Relaxed point defects in MgLi6Te4 (P42/nmc)

Each is one defect in a periodic cell, named by the atoms that it adds and removes. Nearby atoms may have rearranged, and its site needn't be the most stable one. Unless it was free, the lattice is the bulk crystal's, which may come from another functional.

One interstitial H atom (HLi12Mg2Te8, net moment 1 μB), relaxed in r2SCAN with the lattice free:
23
Lattice="-0.0133 -0.0001 6.6514 9.2341 -0.0002 -0.0186 -0.0002 9.207 -0.0001" pbc="T T T"
Li 2.376 2.545 0.047
Li 6.667 2.485 -0.008
Li 2.376 6.669 0.047
Li 6.667 6.729 -0.009
Mg 9.048 0.003 0.064
Li 4.595 0.003 0.229
Te 9.117 2.378 1.498
Te 9.117 6.836 1.498
Te 4.544 2.288 1.822
Te 4.545 6.926 1.822
H 2.402 0.003 3.018
Li 9.127 4.607 3.176
Li 2.052 2.008 3.274
Li 6.974 2.153 3.329
Li 6.974 7.06 3.329
Li 2.052 7.205 3.274
Li 4.395 0.003 3.428
Mg 4.507 4.607 3.359
Te 2.137 4.607 4.813
Te 6.876 4.607 4.826
Te 6.738 0.003 5.142
Te 2.252 0.003 5.366
Li 9.12 4.607 6.475
